Relaxed point defects in S5GaIn3Se (P3m1)

Each is one defect in a periodic cell, named by the atoms that it adds and removes. Nearby atoms may have rearranged, and its site needn't be the most stable one. Unless it was free, the lattice is the bulk crystal's, which may come from another functional.

One interstitial S atom (Ga7In21S36Se7, charge +4), loosely relaxed in r2SCAN+rVV10:
71
Lattice="7.6074 6.5882 0 9.5092 -3.2941 0 3.8037 0 -18.1294" pbc="T T T"
S 7.657 -0.035 -18.066
S 11.421 -0.043 -18.1
S 9.516 3.309 -18.124
S 17.159 3.29 -18.054
S 11.464 6.52 -18.113
Ga 13.358 -1.138 -17.326
Ga 11.431 2.188 -17.317
Ga 7.646 2.182 -17.226
Ga 15.268 2.151 -17.245
Ga 19.058 2.193 -17.165
Ga 13.359 5.426 -17.237
Ga 9.538 -1.115 -17.128
S 13.278 -1.203 -15.1
S 11.353 2.221 -15.089
S 15.305 2.142 -15.009
S 7.628 2.224 -15.002
S 13.368 5.31 -15.004
S 9.55 -1.103 -14.888
S 9.543 5.491 -14.935
In 13.281 1.045 -13.867
In 5.709 0.995 -13.795
In 9.54 1.142 -13.418
In 11.389 4.335 -13.391
In 15.294 4.336 -13.365
In 11.419 -2.273 -13.271
In 17.15 1.106 -13.334
S 13.362 3.079 -12.254
S 3.969 -0.024 -12.18
S 11.535 0.04 -12.233
S 7.56 0.069 -12.202
S 15.178 -0.095 -12.139
S 9.498 3.284 -12.1
S 17.114 3.264 -12.012
In 13.356 1.131 -10.434
In 5.962 1.064 -10.34
S 11.251 2.223 -9.568
S 6.047 -1.348 -9.543
S 13.479 -1.105 -9.329
S 9.625 -1.196 -9.204
S 9.553 5.501 -9.218
S 15.12 2.115 -8.794
S 7.463 1.987 -8.554
In 11.637 4.407 -8.494
In 11.634 -2.146 -8.075
In 9.705 1.039 -8.069
In 7.724 4.372 -7.966
In 7.73 -2.084 -7.831
Se 13.419 1.069 -6.9
Se 4.045 -0.084 -6.27
Se 12.847 3.399 -6.239
Se 11.291 0.04 -6.102
S 4.859 2.038 -6.05
Se 16.913 3.002 -5.972
Se 9.232 3.204 -5.914
Se 7.701 -0.289 -5.777
In 9.539 5.436 -4.239
In 11.362 2.279 -4.14
In 7.698 2.177 -3.984
In 5.84 -1.069 -3.937
In 9.455 -1.052 -3.929
In 15.4 2.271 -3.882
In 3.919 2.232 -3.75
S 1.921 1.06 -2.98
S 13.351 1.255 -2.944
S 11.444 4.465 -2.899
S 7.727 4.371 -2.754
S 5.85 1.111 -2.675
S 9.633 1.13 -2.745
S 7.648 -2.207 -2.614
S 11.469 -0.04 -0.025
S 9.573 3.246 -0.012

One interstitial S atom (Ga7In21S36Se7, charge -2), loosely relaxed in r2SCAN+rVV10:
71
Lattice="7.6074 6.5882 0 9.5092 -3.2941 0 3.8037 0 -18.1294" pbc="T T T"
Ga 9.501 -1.112 -17.359
Ga 13.281 -1.118 -17.361
Ga 7.588 2.19 -17.374
Ga 11.41 2.17 -17.421
Ga 15.222 2.193 -17.394
Ga 19.017 2.201 -17.353
Ga 13.293 5.474 -17.394
S 9.519 -1.141 -15.151
S 13.27 -1.133 -15.156
S 7.599 2.177 -15.158
S 11.385 2.184 -15.214
S 15.214 2.154 -15.188
S 13.328 5.478 -15.188
S 19.015 2.213 -15.149
In 5.693 1.095 -13.575
In 9.487 1.059 -13.586
In 13.212 1.109 -13.609
In 17.121 1.068 -13.567
In 15.22 4.278 -13.575
In 11.471 4.439 -13.606
In 11.402 -2.216 -13.464
S 7.589 -0.119 -12.388
S 15.11 0.047 -12.399
S 9.604 3.313 -12.408
S 3.837 0.018 -12.263
S 11.354 0.005 -12.267
S 17.116 3.222 -12.253
S 13.287 3.271 -12.316
S 7.613 2.204 -10.606
S 5.751 -1.233 -9.143
S 9.509 -1.218 -9.133
S 13.19 -1.024 -9.128
S 15.066 2.23 -9.143
S 11.512 2.31 -9.127
S 9.667 5.561 -9.134
In 5.883 1.201 -9.024
In 9.333 1.22 -8.991
In 7.615 4.217 -9.01
In 13.31 1.078 -7.675
In 11.407 4.417 -7.666
In 15.25 4.396 -7.705
In 11.411 -2.191 -7.641
S 7.583 2.215 -7.459
Se 17.138 3.307 -5.983
Se 13.335 3.365 -5.983
Se 3.835 0.052 -5.947
Se 11.431 0.08 -5.94
Se 7.576 -0.102 -5.657
Se 9.669 3.344 -5.675
Se 5.623 3.509 -5.66
In 9.476 -1.168 -4.12
In 3.777 2.294 -4.148
In 9.636 5.495 -4.109
In 5.779 -1.05 -3.961
In 7.628 2.194 -4.007
In 11.353 2.229 -3.963
In 15.201 2.095 -3.835
S 1.91 1.114 -2.872
S 5.655 1.181 -2.751
S 7.642 -2.281 -2.708
S 9.5 1.026 -2.73
S 13.186 1.123 -2.671
S 7.717 4.408 -2.73
S 11.519 4.462 -2.71
S 7.586 -0.034 -0.164
S 9.52 3.274 -0.158
S 3.794 -0.007 -0.121
S 11.383 -0.03 -0.115
S 5.69 3.297 -0.123
S 13.32 3.288 -0.132
S 17.113 3.281 -0.143

One interstitial S atom (Ga7In21S36Se7, charge +5, atomic moments summing to 0.7 μB), loosely relaxed in r2SCAN+rVV10:
71
Lattice="7.6074 6.5882 0 9.5092 -3.2941 0 3.8037 0 -18.1294" pbc="T T T"
S 7.688 -0.03 -18.06
S 11.462 -0.033 -18.09
S 9.537 3.336 -18.114
S 13.417 3.252 -18.122
S 17.211 3.299 -18.054
S 11.516 6.525 -18.075
Ga 13.402 -1.128 -17.323
Ga 11.453 2.205 -17.327
Ga 15.315 2.151 -17.256
Ga 7.668 2.19 -17.228
Ga 19.102 2.209 -17.152
Ga 13.403 5.43 -17.209
Ga 9.572 -1.105 -17.132
S 13.286 -1.184 -15.092
S 11.312 2.265 -15.101
S 7.605 2.243 -14.996
S 15.312 2.156 -15.01
S 13.359 5.327 -14.971
S 9.544 -1.089 -14.887
S 9.548 5.489 -14.916
In 13.239 1.099 -13.961
In 5.694 1.01 -13.766
In 9.485 1.169 -13.445
In 15.275 4.361 -13.369
In 11.395 -2.294 -13.313
In 17.127 1.116 -13.326
In 11.377 4.36 -13.344
S 11.504 0.03 -12.297
S 13.342 3.078 -12.26
S 7.54 0.083 -12.169
S 15.163 -0.108 -12.084
S 3.94 0.019 -12.133
S 9.474 3.288 -12.093
S 17.082 3.276 -12.018
In 13.203 1.025 -10.595
In 5.937 1.125 -10.323
S 11.189 2.198 -9.591
S 5.959 -1.293 -9.478
S 9.455 -1.241 -9.256
S 9.428 5.474 -9.309
S 13.481 -1.014 -9.12
S 14.954 2.067 -8.86
In 11.529 4.399 -8.537
S 7.389 1.966 -8.427
In 11.485 -2.156 -8.133
In 9.659 0.993 -8.116
In 7.692 4.362 -7.94
In 7.629 -2.012 -7.728
Se 13.587 1.186 -7.235
Se 3.637 -0.179 -6.31
Se 12.924 3.338 -6.343
Se 11.175 -0.076 -6.189
S 4.815 1.683 -6.049
Se 16.773 2.984 -6.037
Se 9.274 3.247 -5.857
Se 7.484 -0.213 -5.68
In 11.45 2.25 -4.289
In 9.648 5.446 -4.154
In 9.586 -1.003 -4.115
In 7.867 2.201 -3.819
In 15.52 2.273 -3.806
In 6.011 -1.07 -3.667
In 3.999 2.18 -3.747
S 13.44 1.234 -3.069
S 1.98 1.067 -2.969
S 11.583 4.394 -2.923
S 9.814 1.102 -2.762
S 7.85 4.419 -2.664
S 7.916 -2.19 -2.573
S 5.947 1.19 -2.577
S 11.507 -0.033 -0.035

One interstitial S atom (Ga7In21S36Se7, charge -1, atomic moments summing to 0.7 μB), relaxed in r2SCAN+rVV10:
71
Lattice="7.6074 6.5882 0 9.5092 -3.2941 0 3.8037 0 -18.1294" pbc="T T T"
Ga 7.591 2.19 -17.368
Ga 11.408 2.176 -17.389
Ga 15.22 2.193 -17.368
Ga 13.295 5.476 -17.363
Ga 9.498 -1.113 -17.334
Ga 13.291 -1.108 -17.335
Ga 19.022 2.2 -17.33
S 7.598 2.175 -15.154
S 11.394 2.187 -15.179
S 15.204 2.161 -15.159
S 13.322 5.467 -15.154
S 9.514 -1.15 -15.123
S 13.266 -1.125 -15.126
S 19.024 2.212 -15.121
In 5.686 1.086 -13.586
In 9.493 1.059 -13.593
In 13.233 1.101 -13.568
In 17.115 1.08 -13.582
In 11.454 4.422 -13.56
In 15.217 4.299 -13.538
In 11.4 -2.217 -13.422
S 7.59 -0.076 -12.355
S 15.15 0.02 -12.364
S 9.555 3.295 -12.371
S 13.293 3.271 -12.283
S 3.841 0.01 -12.237
S 11.356 0.014 -12.243
S 17.106 3.221 -12.232
S 7.608 2.222 -10.456
S 5.746 -1.282 -9.17
S 9.501 -1.269 -9.181
S 13.168 -1.005 -9.168
S 15.058 2.236 -9.16
S 9.694 5.565 -9.158
S 11.541 2.317 -9.147
In 5.782 1.13 -9.025
In 9.436 1.146 -8.998
In 7.626 4.311 -8.945
In 11.413 -2.189 -7.659
In 13.327 1.075 -7.68
In 11.396 4.405 -7.654
In 15.248 4.401 -7.703
S 7.595 2.16 -7.549
Se 3.841 0.044 -5.99
Se 11.421 0.079 -5.995
Se 17.131 3.31 -6.009
Se 13.339 3.354 -5.993
Se 7.575 -0.076 -5.706
Se 9.628 3.344 -5.723
Se 5.64 3.48 -5.72
In 3.781 2.305 -4.183
In 9.477 -1.155 -4.147
In 9.627 5.506 -4.134
In 5.776 -1.043 -3.991
In 7.624 2.203 -3.97
In 11.348 2.245 -4.012
In 15.208 2.115 -3.897
S 1.918 1.124 -2.912
S 9.512 1.033 -2.762
S 5.644 1.183 -2.778
S 7.71 4.434 -2.761
S 11.502 4.464 -2.759
S 7.642 -2.265 -2.748
S 13.198 1.136 -2.739
S 3.793 -0.014 -0.106
S 7.588 -0.03 -0.132
S 11.388 -0.023 -0.107
S 5.696 3.3 -0.111
S 9.516 3.277 -0.135
S 13.321 3.286 -0.109
S 17.116 3.288 -0.115

In in place of one Se atom (Ga7In22S35Se6, charge +1), loosely relaxed in r2SCAN+rVV10:
70
Lattice="7.6074 6.5882 0 9.5092 -3.2941 0 3.8037 0 -18.1294" pbc="T T T"
Ga 13.343 -1.075 -17.25
Ga 11.431 2.217 -17.267
Ga 13.337 5.512 -17.26
Ga 9.541 -1.075 -17.249
Ga 7.628 2.233 -17.238
Ga 15.238 2.225 -17.239
Ga 19.05 2.217 -17.234
S 9.533 -1.086 -15.051
S 11.434 2.195 -15.06
S 13.329 5.513 -15.056
S 13.328 -1.097 -15.044
S 7.627 2.222 -15.033
S 15.228 2.206 -15.037
S 9.52 5.493 -15.029
In 9.543 1.104 -13.455
In 11.428 4.402 -13.498
In 15.211 4.412 -13.46
In 11.416 -2.196 -13.436
In 5.722 1.119 -13.431
In 13.326 1.097 -13.439
In 17.121 1.107 -13.396
S 3.818 -0.004 -12.182
S 7.638 0.029 -12.21
S 11.433 -0.009 -12.188
S 15.212 0.013 -12.161
S 9.553 3.308 -12.18
S 13.307 3.308 -12.201
S 17.094 3.332 -12.192
S 5.92 -1.087 -9.586
S 9.23 5.56 -9.57
S 11.467 2.032 -9.418
S 7.578 2.258 -9.449
S 9.401 -1.011 -9.277
S 15.135 2.204 -9.262
S 13.29 -1.151 -9.188
In 11.389 4.473 -9.082
In 5.786 1.039 -8.276
In 11.267 -2.197 -8.21
In 9.463 1.209 -8.177
In 7.539 4.369 -8.111
In 13.31 1.107 -7.972
In 15.173 4.374 -7.98
In 11.035 5.367 -6.368
Se 9.394 3.101 -6.253
Se 7.147 0.048 -6.161
Se 17.102 3.352 -6.213
Se 11.43 -0.182 -6.051
Se 5.607 3.328 -6.121
Se 13.246 3.373 -6.038
In 7.607 2.231 -4.324
In 15.252 2.228 -4.329
In 9.659 -1.124 -4.213
In 11.443 2.228 -4.169
In 3.806 2.374 -4.11
In 5.837 -1.11 -3.962
In 9.66 5.593 -3.917
S 9.486 1.118 -3.058
S 7.799 -2.204 -2.961
S 5.7 1.186 -2.988
S 7.634 4.416 -3.039
S 13.386 1.233 -2.909
S 11.5 -2.075 -2.795
S 11.554 4.346 -2.762
S 0.027 0.013 -0.037
S 3.834 0.025 -0.023
S 7.637 0.015 -0.049
S 11.434 0.033 -0.031
S 5.728 3.318 -0.037
S 9.534 3.311 -0.045
S 13.356 3.308 -0.013

In in place of one Se atom (Ga7In22S35Se6, charge +3), loosely relaxed in r2SCAN+rVV10:
70
Lattice="7.6074 6.5882 0 9.5092 -3.2941 0 3.8037 0 -18.1294" pbc="T T T"
S 13.336 3.196 -18.062
Ga 9.499 -1.201 -17.332
Ga 13.331 -1.179 -17.31
Ga 7.615 2.104 -17.258
Ga 19.031 2.078 -17.321
Ga 11.416 2.078 -17.222
Ga 15.252 2.106 -17.186
Ga 13.312 5.411 -17.2
S 9.473 -1.173 -15.107
S 13.442 -1.142 -15.088
S 9.564 5.298 -15.097
S 11.492 2.037 -14.987
S 7.646 2.109 -15.031
S 15.33 2.134 -14.951
S 13.321 5.438 -14.961
In 11.47 -2.294 -13.922
In 9.545 1.035 -13.476
In 5.81 1.047 -13.391
In 13.457 1.024 -13.399
In 17.203 0.96 -13.385
In 11.495 4.242 -13.438
In 15.247 4.347 -13.389
S 11.488 -0.206 -12.259
S 3.751 -0.016 -12.226
S 9.62 3.212 -12.151
S 17.313 3.283 -12.222
S 7.724 -0.051 -12.144
S 15.297 -0.085 -12.09
S 13.396 3.207 -12.124
In 11.484 -2.221 -10.606
S 6.009 -1.057 -9.593
S 11.538 2.139 -9.406
S 7.876 2.451 -9.341
S 15.34 2.263 -9.184
S 13.327 -1.109 -8.923
S 9.898 -1.199 -8.793
S 9.672 5.771 -8.755
In 5.991 1.137 -8.472
In 11.709 4.412 -8.499
In 9.606 1.211 -8.067
In 13.362 1.255 -7.924
In 15.289 4.444 -7.941
In 7.581 4.453 -7.806
In 11.846 -2.151 -6.935
Se 7.298 0.322 -6.306
Se 13.147 3.786 -6.328
Se 11.111 0.593 -6.001
Se 5.543 3.592 -6.044
Se 9.316 3.716 -5.957
Se 16.984 3.549 -5.843
In 3.708 2.046 -4.497
In 5.738 -1.106 -4.258
In 7.56 2.243 -4.331
In 9.488 -1.109 -4.004
In 15.161 2.133 -4.033
In 11.306 2.156 -3.879
In 9.286 5.436 -3.904
S 5.602 1.09 -3.15
S 13.231 0.911 -2.99
S 11.408 4.446 -2.977
S 7.491 -2.213 -2.893
S 1.929 1.102 -2.891
S 9.288 1.09 -2.868
S 7.455 4.254 -2.753
S 13.311 3.169 -0.053
S 3.775 -0.095 -0.03
S 7.606 -0.097 -0.044
S 11.43 -0.065 -0.023
S 5.723 3.152 -0.032
S 7.629 6.488 -0.037

In in place of one Se atom (Ga7In22S35Se6, charge +5), relaxed in r2SCAN+rVV10:
70
Lattice="7.6074 6.5882 0 9.5092 -3.2941 0 3.8037 0 -18.1294" pbc="T T T"
S 13.295 -3.184 -18.106
S 7.624 0.127 -18.078
S 11.429 0.069 -18.116
S 9.47 3.396 -18.125
S 17.052 3.427 -18.127
S 15.21 0.113 -18.016
Ga 11.4 2.296 -17.298
Ga 18.974 2.324 -17.286
Ga 13.313 5.616 -17.253
Ga 9.507 -0.979 -17.198
Ga 13.307 -1.003 -17.154
Ga 15.186 2.331 -17.156
Ga 7.612 2.321 -17.141
S 11.389 2.224 -15.074
S 18.885 2.37 -15.069
S 5.778 -0.898 -15.04
S 9.486 -0.946 -14.978
S 13.307 -1.031 -14.927
S 7.655 2.371 -14.906
S 15.135 2.369 -14.929
In 11.385 4.534 -13.99
In 11.321 -2.024 -13.424
In 9.508 1.192 -13.361
In 13.27 1.172 -13.419
In 5.779 1.296 -13.378
In 17.017 1.295 -13.372
In 15.242 4.572 -13.364
S 3.789 0.081 -12.263
S 9.587 3.534 -12.23
S 13.19 3.513 -12.245
S 11.402 0.139 -12.081
S 7.595 0.15 -12.057
S 15.159 0.171 -12.073
S 17.12 3.446 -12.089
In 11.396 4.661 -10.792
S 7.461 2.297 -9.45
S 15.532 2.272 -9.35
S 11.479 2.353 -9.372
S 9.417 -1.182 -9.276
S 13.325 -1.233 -9.169
S 5.494 -1.202 -8.855
S 9.744 5.418 -8.789
In 13.505 1.131 -8.636
In 9.456 1.153 -8.627
In 11.309 -2.098 -7.999
In 5.851 1.117 -7.956
In 7.62 4.262 -7.865
In 15.198 4.288 -7.889
In 11.431 4.098 -7.364
Se 9.46 2.568 -6.352
Se 13.482 2.586 -6.332
Se 7.438 -0.352 -6.061
Se 17.288 2.903 -5.988
Se 5.733 2.878 -5.924
Se 11.424 -0.585 -5.775
S 11.402 4.65 -4.635
In 11.419 1.976 -4.449
In 15.231 2.159 -4.191
In 7.582 2.196 -4.125
In 5.951 -0.953 -3.977
In 9.599 -1.04 -3.867
In 3.802 2.268 -3.851
In 9.286 5.661 -3.836
S 7.674 -2.277 -2.86
S 9.554 1.258 -2.9
S 13.26 1.281 -2.885
S 7.531 4.329 -2.797
S 5.719 1.115 -2.717
S 1.95 1.117 -2.545
S 9.516 3.415 -0.005

In in place of one Se atom (Ga7In22S35Se6, charge -1), loosely relaxed in r2SCAN+rVV10:
70
Lattice="7.6074 6.5882 0 9.5092 -3.2941 0 3.8037 0 -18.1294" pbc="T T T"
Ga 9.506 -1.086 -17.315
Ga 13.304 -1.081 -17.312
Ga 7.586 2.21 -17.301
Ga 11.398 2.198 -17.303
Ga 15.201 2.225 -17.289
Ga 19.008 2.201 -17.289
Ga 13.294 5.493 -17.312
S 9.514 -1.109 -15.109
S 13.314 -1.111 -15.105
S 7.608 2.192 -15.095
S 11.414 2.177 -15.096
S 15.212 2.195 -15.083
S 9.515 5.472 -15.083
S 13.311 5.481 -15.106
In 11.415 -2.219 -13.482
In 5.72 1.091 -13.481
In 9.519 1.062 -13.484
In 13.315 1.077 -13.469
In 17.124 1.084 -13.458
In 11.421 4.379 -13.489
In 15.206 4.379 -13.482
S 3.821 -0.005 -12.234
S 7.612 -0.016 -12.228
S 11.42 -0.033 -12.228
S 15.22 -0.008 -12.225
S 9.531 3.262 -12.245
S 13.308 3.28 -12.223
S 17.105 3.296 -12.237
S 9.415 5.472 -9.655
S 7.687 2.175 -9.448
S 5.793 -1.128 -9.329
S 13.427 -1.034 -9.266
S 11.465 1.985 -9.346
S 9.585 -1.142 -9.196
S 15.222 2.198 -9.192
In 11.335 4.311 -8.59
In 11.547 -2.328 -8.207
In 5.838 1.115 -8.207
In 7.678 4.351 -8.205
In 9.504 1.096 -8.016
In 13.355 1.104 -7.88
In 15.267 4.39 -7.908
Se 9.508 3.453 -6.377
Se 7.548 0.111 -6.232
In 3.358 -0.459 -6.105
Se 13.205 3.221 -6.127
Se 17.025 3.341 -6.078
Se 5.684 3.164 -6.044
Se 11.467 -0.068 -5.939
In 7.569 2.257 -4.299
In 15.249 2.285 -4.326
In 5.582 -1.056 -4.228
In 9.557 -1.088 -4.244
In 11.468 2.219 -4.219
In 3.814 2.377 -3.982
In 9.575 5.584 -3.745
S 7.596 -2.089 -3.054
S 9.474 1.175 -3.075
S 5.709 1.147 -2.922
S 13.407 1.271 -2.87
S 7.554 4.417 -2.93
S 11.398 -1.989 -2.723
S 11.484 4.291 -2.722
S 3.791 0.007 -0.08
S 7.604 0.008 -0.103
S 11.401 0.04 -0.073
S 5.695 3.295 -0.072
S 9.492 3.294 -0.089
S 13.321 3.298 -0.062
S 17.102 3.3 -0.085

In in place of one Se atom (Ga7In22S35Se6, charge -3), loosely relaxed in r2SCAN+rVV10:
70
Lattice="7.6074 6.5882 0 9.5092 -3.2941 0 3.8037 0 -18.1294" pbc="T T T"
Ga 9.492 -1.094 -17.368
Ga 13.305 -1.1 -17.365
Ga 7.591 2.209 -17.369
Ga 11.396 2.187 -17.375
Ga 15.198 2.214 -17.361
Ga 13.293 5.494 -17.374
Ga 19.004 2.202 -17.346
S 7.608 2.198 -15.151
S 11.409 2.185 -15.155
S 13.31 5.483 -15.155
S 9.51 -1.104 -15.149
S 13.322 -1.109 -15.144
S 15.214 2.195 -15.145
S 9.512 5.488 -15.125
In 11.406 -2.21 -13.505
In 5.703 1.087 -13.517
In 9.506 1.084 -13.522
In 13.308 1.08 -13.519
In 17.114 1.092 -13.501
In 11.408 4.378 -13.515
In 15.207 4.378 -13.518
S 3.803 -0.011 -12.261
S 7.601 -0.011 -12.272
S 11.402 -0.012 -12.271
S 15.214 -0.009 -12.267
S 9.506 3.278 -12.266
S 13.304 3.277 -12.274
S 17.106 3.293 -12.253
S 13.306 -1.021 -9.421
S 5.715 -1.212 -9.347
S 11.372 2.046 -9.27
S 9.435 5.397 -9.312
S 9.482 -1.111 -9.198
S 7.592 2.132 -9.199
S 15.184 2.177 -9.187
In 11.376 4.263 -8.183
In 11.467 -2.226 -8.13
In 5.606 1.019 -8.148
In 13.307 1.038 -7.945
In 9.481 1.062 -7.866
In 7.568 4.347 -7.92
In 15.191 4.369 -7.935
Se 9.509 3.308 -6.15
In 3.788 0.224 -6.054
Se 5.771 3.38 -6.053
Se 17.01 3.401 -6.088
Se 13.178 3.473 -6.141
Se 7.64 0.031 -6
Se 11.476 0.084 -6.049
In 11.428 2.242 -4.281
In 15.314 2.25 -4.275
In 9.535 -1.048 -4.249
In 7.626 2.232 -4.242
In 9.636 5.551 -4.158
In 5.66 -1.011 -4.061
In 3.883 2.267 -3.999
S 9.545 1.161 -2.956
S 7.685 4.445 -2.962
S 7.626 -2.167 -2.944
S 13.386 1.235 -2.942
S 11.38 -2.1 -2.811
S 11.442 4.321 -2.786
S 5.841 1.181 -2.728
S 3.792 0.013 -0.139
S 7.614 -0.012 -0.138
S 11.408 0.026 -0.133
S 5.703 3.307 -0.129
S 9.498 3.295 -0.139
S 13.312 3.298 -0.125
S 17.11 3.292 -0.14

In in place of one Se atom (Ga7In22S35Se6, charge +4, atomic moments summing to 0.6 μB), loosely relaxed in r2SCAN+rVV10:
70
Lattice="7.6074 6.5882 0 9.5092 -3.2941 0 3.8037 0 -18.1294" pbc="T T T"
S 13.353 3.235 -18.065
Ga 9.516 -1.136 -17.316
Ga 13.347 -1.138 -17.316
Ga 19.042 2.122 -17.325
Ga 7.627 2.146 -17.246
Ga 11.437 2.121 -17.213
Ga 15.265 2.152 -17.188
Ga 13.322 5.447 -17.2
S 9.462 -1.13 -15.091
S 13.452 -1.122 -15.096
S 9.567 5.307 -15.104
S 11.481 2.043 -14.977
S 7.661 2.124 -15.02
S 15.337 2.153 -14.952
S 13.311 5.454 -14.961
In 11.464 -2.278 -13.986
In 9.527 1.035 -13.427
In 13.462 1.039 -13.423
In 17.199 0.954 -13.386
In 5.817 1.061 -13.407
In 11.484 4.225 -13.448
In 15.212 4.359 -13.397
S 11.493 -0.197 -12.263
S 3.757 -0.024 -12.262
S 17.285 3.28 -12.255
S 7.687 -0.06 -12.114
S 15.283 -0.082 -12.094
S 9.611 3.219 -12.127
S 13.377 3.202 -12.111
In 11.486 -2.263 -10.749
S 5.863 -1.144 -9.549
S 11.452 2.052 -9.294
S 7.824 2.358 -9.34
S 15.273 2.149 -9.162
S 9.703 -1.196 -8.994
S 13.285 -1.196 -8.917
S 9.584 5.664 -8.915
In 5.963 1.053 -8.455
In 11.601 4.324 -8.376
In 15.196 4.365 -8.003
In 9.534 1.137 -7.947
In 13.333 1.152 -7.897
In 7.578 4.375 -7.851
In 11.451 -2.142 -7.314
Se 7.36 0.258 -6.285
Se 13.141 3.715 -6.239
Se 11.278 0.282 -5.956
Se 9.413 3.584 -6.047
Se 16.991 3.424 -5.877
Se 5.488 3.485 -5.924
In 7.617 2.24 -4.302
In 5.782 -1.097 -4.207
In 9.551 -1.06 -4.073
In 15.216 2.18 -3.993
In 11.35 2.27 -4.044
In 3.854 2.38 -4.012
In 9.368 5.445 -4.029
S 1.992 1.111 -2.973
S 5.729 1.09 -3.037
S 11.429 4.509 -2.98
S 7.608 -2.147 -2.9
S 9.417 1.146 -2.919
S 13.242 1.23 -2.776
S 7.558 4.306 -2.8
S 3.788 -0.048 -0.021
S 7.628 -0.047 -0.045
S 11.45 -0.027 -0.023
S 5.741 3.194 -0.031
S 13.326 3.241 -0.031
S 7.644 6.528 -0.043

In in place of one Se atom (Ga7In22S35Se6, charge -2, atomic moments summing to 0.6 μB), loosely relaxed in r2SCAN+rVV10:
70
Lattice="7.6074 6.5882 0 9.5092 -3.2941 0 3.8037 0 -18.1294" pbc="T T T"
Ga 11.403 2.194 -17.352
Ga 9.503 -1.092 -17.341
Ga 13.314 -1.099 -17.339
Ga 7.602 2.206 -17.341
Ga 15.205 2.209 -17.335
Ga 19.013 2.207 -17.327
Ga 13.302 5.49 -17.35
S 9.503 -1.11 -15.13
S 13.318 -1.112 -15.125
S 7.604 2.194 -15.131
S 11.408 2.184 -15.139
S 15.21 2.19 -15.124
S 9.506 5.483 -15.114
S 13.308 5.477 -15.137
In 11.404 -2.214 -13.494
In 5.7 1.083 -13.501
In 9.5 1.081 -13.511
In 13.306 1.081 -13.5
In 17.114 1.09 -13.483
In 11.403 4.373 -13.505
In 15.201 4.374 -13.496
S 7.597 -0.014 -12.255
S 11.397 -0.015 -12.259
S 15.213 -0.01 -12.253
S 9.506 3.273 -12.252
S 13.297 3.277 -12.252
S 3.799 -0.017 -12.248
S 17.105 3.292 -12.235
S 13.307 -1.044 -9.456
S 5.714 -1.183 -9.331
S 11.378 2.046 -9.259
S 9.42 5.359 -9.337
S 9.461 -1.09 -9.224
S 7.598 2.131 -9.213
S 15.172 2.192 -9.214
In 11.435 -2.247 -8.237
In 5.61 1.044 -8.152
In 11.378 4.275 -8.19
In 13.31 1.009 -8.004
In 7.549 4.338 -7.961
In 15.189 4.372 -7.956
In 9.478 1.066 -7.865
Se 9.505 3.281 -6.155
Se 11.483 0.016 -6.06
In 3.729 0.25 -6.076
Se 5.752 3.425 -6.115
Se 17.009 3.423 -6.113
Se 13.152 3.564 -6.113
Se 7.594 0.038 -5.997
In 7.647 2.242 -4.266
In 11.45 2.232 -4.298
In 15.324 2.257 -4.3
In 9.536 -1.048 -4.247
In 9.631 5.561 -4.165
In 5.728 -1.016 -4.027
In 3.873 2.248 -3.975
S 9.561 1.162 -2.986
S 13.404 1.235 -2.974
S 7.681 4.439 -2.994
S 7.664 -2.187 -2.93
S 11.372 -2.102 -2.813
S 5.863 1.194 -2.76
S 11.465 4.343 -2.839
S 3.802 0.005 -0.125
S 7.618 -0.012 -0.121
S 11.413 0.018 -0.115
S 5.704 3.308 -0.117
S 9.503 3.292 -0.13
S 13.314 3.299 -0.109
S 17.113 3.291 -0.122

In in place of one S atom (Ga7In22S34Se7, charge +1), loosely relaxed in r2SCAN+rVV10:
70
Lattice="7.6074 6.5882 0 9.5092 -3.2941 0 3.8037 0 -18.1294" pbc="T T T"
S 7.565 -0.06 -17.958
Ga 13.271 -1.169 -17.241
Ga 11.343 2.122 -17.212
Ga 15.134 2.147 -17.22
Ga 18.95 2.15 -17.249
Ga 13.143 5.368 -17.207
Ga 9.519 -1.218 -17.148
Ga 7.527 2.223 -17.148
S 9.454 5.411 -15.052
S 9.465 -1.171 -14.969
S 13.255 -1.17 -15.044
S 7.557 2.131 -14.971
S 11.346 2.121 -15.019
S 15.164 2.136 -15.023
S 13.268 5.425 -15.021
In 11.361 -2.271 -13.398
In 5.648 1.038 -13.383
In 13.265 1.03 -13.424
In 17.062 1.028 -13.389
In 11.365 4.328 -13.424
In 15.169 4.314 -13.366
In 9.475 1.033 -13.342
S 3.751 -0.069 -12.168
S 15.149 -0.057 -12.152
S 13.255 3.226 -12.162
S 9.469 3.251 -12.153
S 7.555 -0.062 -12.143
S 11.388 -0.073 -12.145
S 17.075 3.218 -12.141
S 11.366 2.206 -9.415
S 9.51 -1.163 -9.303
S 13.32 -1.157 -9.295
S 5.761 -1.053 -9.324
S 15.233 2.135 -9.303
S 7.56 2.246 -9.319
S 9.522 5.514 -9.321
In 9.467 1.087 -8.255
In 13.254 1.082 -8.24
In 11.47 4.399 -8.226
In 15.22 4.336 -8.13
In 7.672 4.419 -8.059
In 11.432 -2.211 -8.039
In 5.735 1.113 -8.038
Se 11.438 0.233 -6.229
Se 13.456 3.333 -6.242
Se 9.722 3.482 -6.166
Se 3.919 0.152 -6.104
Se 7.736 0.231 -6.139
Se 5.886 3.392 -6.054
Se 17.237 3.429 -6.088
In 5.872 -1.156 -4.601
In 13.258 -0.82 -4.648
In 7.899 2.439 -4.511
In 9.586 -0.97 -4.303
In 11.495 2.308 -4.269
In 9.594 5.6 -4.309
In 15.344 2.29 -4.234
S 7.688 -2.036 -3.022
S 2.138 1.235 -3.033
S 9.535 1.238 -3.016
S 13.4 1.159 -3.047
S 7.728 4.449 -2.976
S 11.55 4.582 -3.008
In 4.823 0.6 -2.255
S 17.049 3.23 -0.071
S 7.534 -0.07 -0.023
S 11.359 -0.051 -0.031
S 5.634 3.208 -0.031
S 9.43 3.219 -0.041
S 13.246 3.234 -0.034
